Relaxed crystal structures

KCaP (P4/nmm), relaxed in HSE06:
{"group": "P4/nmm", "origin": 2, "cell": {"a": 5.019, "c": 7.479}, "sites": [["K", "2c", 0.25, 0.25, 0.3791], ["Ca", "2a", 0.75, 0.25, 0], ["P", "2c", 0.25, 0.25, 0.8117]]}

CsMgP (P4/nmm), relaxed in HSE06:
{"group": "P4/nmm", "origin": 2, "cell": {"a": 4.521, "c": 8.61}, "sites": [["Cs", "2c", 0.25, 0.25, 0.3483], ["Mg", "2a", 0.75, 0.25, 0], ["P", "2c", 0.25, 0.25, 0.8408]]}

LiMgP (P4/nmm), relaxed in HSE06:
{"group": "P4/nmm", "origin": 2, "cell": {"a": 4.269, "c": 6.002}, "sites": [["Li", "2b", 0.75, 0.25, 0.5], ["Mg", "2a", 0.75, 0.25, 0], ["P", "2c", 0.25, 0.25, 0.7561]]}
